Relaxed crystal structures

V4CN3 (Pm-3m), relaxed in r2SCAN:
{"group": "Pm-3m", "cell": {"a": 4.146}, "sites": [["V", "1a", 0, 0, 0], ["V", "3c", 0, 0.5, 0.5], ["C", "1b", 0.5, 0.5, 0.5], ["N", "3d", 0.5, 0, 0]]}

V4CN3 (Pm-3m), no spin, relaxed in r2SCAN:
{"group": "Pm-3m", "cell": {"a": 4.11}, "sites": [["V", "1a", 0, 0, 0], ["V", "3c", 0, 0.5, 0.5], ["C", "1b", 0.5, 0.5, 0.5], ["N", "3d", 0.5, 0, 0]]}

B4CN3 (P-43m), relaxed in r2SCAN:
{"group": "P-43m", "cell": {"a": 3.656}, "sites": [["B", "4e", 0.2515, 0.2515, 0.2515], ["C", "1a", 0, 0, 0], ["N", "3c", 0, 0.5, 0.5]]}

V4CN3 (P63/mmc), relaxed in r2SCAN:
{"group": "P6_3/mmc", "cell": {"a": 2.765, "c": 20.788}, "sites": [["C", "2a", 0, 0, 0], ["V", "4f", "1/3", "2/3", 0.0592], ["N", "4e", 0, 0, 0.1253], ["V", "4f", "1/3", "2/3", 0.1866], ["N", "2b", 0, 0, 0.25]]}

Ta4CN3 (R3m), relaxed in r2SCAN:
{"group": "R3m", "cell": {"a": 2.983, "c": 67.555}, "sites": [["Ta", "3a", 0, 0, 0], ["Ta", "3a", 0, 0, 0.7061], ["Ta", "3a", 0, 0, 0.7489], ["Ta", "3a", 0, 0, 0.7914], ["Ta", "3a", 0, 0, 0.8339], ["Ta", "3a", 0, 0, 0.8764], ["Ta", "3a", 0, 0, 0.9188], ["Ta", "3a", 0, 0, 0.294], ["C", "3a", 0, 0, 0.353], ["C", "3a", 0, 0, 0.647], ["N", "3a", 0, 0, 0.395], ["N", "3a", 0, 0, 0.437], ["N", "3a", 0, 0, 0.4794], ["N", "3a", 0, 0, 0.5218], ["N", "3a", 0, 0, 0.5642], ["N", "3a", 0, 0, 0.6058]]}

Ta4CN3 (P-6m2), relaxed in r2SCAN:
{"group": "P-6m2", "cell": {"a": 2.972, "c": 22.709}, "sites": [["Ta", "1e", "2/3", "1/3", 0], ["Ta", "2h", "1/3", "2/3", 0.119], ["Ta", "2h", "1/3", "2/3", 0.2469], ["Ta", "2h", "1/3", "2/3", 0.3734], ["Ta", "1d", "1/3", "2/3", 0.5], ["C", "2g", 0, 0, 0.0616], ["N", "2g", 0, 0, 0.1858], ["N", "2g", 0, 0, 0.3106], ["N", "2g", 0, 0, 0.4368]]}
